Relaxed point defects in CuNaSb2Sr4Te2 (Pmmn)

Each is one defect in a periodic cell, named by the atoms that it adds and removes. Nearby atoms may have rearranged, and its site needn't be the most stable one. Unless it was free, the lattice is the bulk crystal's, which may come from another functional.

One Te vacancy (Cu8Na8Sb16Sr32Te15), relaxed in r2SCAN+rVV10:
79
Lattice="-9.4452 0 8.3962 9.4452 0 8.3962 0 16.1177 16.7923" pbc="T T T"
Sr 1.181 1.695 4.45
Te -5.932 0.089 6.295
Te -1.171 0.181 6.256
Te 3.532 0.181 6.256
Na -1.121 3.599 6.316
Sb -3.523 4.028 7.916
Sb 1.181 4.089 7.973
Sr -5.878 1.902 9.114
Sr -1.182 6.17 9.116
Sr -1.175 1.889 9.219
Sr 3.536 1.889 9.219
Cu -3.538 4.043 10.525
Cu 5.9 4.043 10.525
Te 1.181 8.274 10.48
Cu 1.181 4.052 10.563
Sb -5.898 4.008 11.783
Sb 8.26 4.008 11.783
Sb -1.186 4.056 11.796
Sb 3.547 4.056 11.796
Sr -1.24 9.925 12.063
Sr 1.181 6.257 13.055
Sr -3.458 1.867 13.151
Sr 1.181 1.941 13.247
Sr 5.819 1.867 13.151
Sr -3.633 6.157 13.195
Sr 5.995 6.157 13.195
Te -1.151 0.089 14.691
Na -5.963 3.599 14.712
Na -1.175 4.327 14.729
Na 3.536 4.327 14.729
Te -1.201 7.889 14.693
Te 3.562 7.889 14.693
Te -5.912 7.984 14.691
Cu -1.184 12.101 14.659
Sr 1.181 9.914 15.991
Sr -3.547 9.969 16.064
Sr 5.908 9.969 16.064
Sr 1.181 14.223 16.107
Sb -3.561 4.028 16.312
Sb 1.181 3.995 16.339
Sb -1.174 12.108 17.261
Sb 3.535 12.108 17.261
Sr -1.206 1.902 17.511
Sr -5.902 6.17 17.512
Sr -1.165 6.18 17.617
Sr 3.526 6.18 17.617
Cu 1.181 3.963 18.929
Te -3.543 8.157 18.916
Te 5.905 8.157 18.916
Na 1.181 11.752 18.869
Na -3.546 12.276 18.869
Na 5.908 12.276 18.869
Te 1.181 8.221 18.951
Sr -1.24 9.938 20.449
Sr 3.602 9.938 20.449
Sr -5.958 14.238 20.417
Sr -1.08 14.27 20.357
Sr 3.442 14.27 20.357
Sr -5.844 9.925 20.459
Sr 1.181 6.12 21.653
Sb -8.265 12.089 21.815
Sb -3.539 12.106 21.801
Sb 1.181 12.142 21.789
Sb 5.901 12.106 21.801
Cu -1.178 12.124 23.035
Cu 3.539 12.124 23.035
Te -1.172 7.984 23.087
Cu -5.9 12.101 23.055
Sr 1.181 9.981 24.375
Sr -3.531 14.259 24.387
Sr 5.892 14.259 24.387
Sr 1.181 14.266 24.46
Sb -1.176 12.13 25.64
Sb 3.537 12.13 25.64
Na 1.181 11.827 27.266
Te -3.551 15.966 27.301
Te 5.912 15.966 27.301
Te 1.181 16.054 27.337
Sr -1.126 14.238 28.813
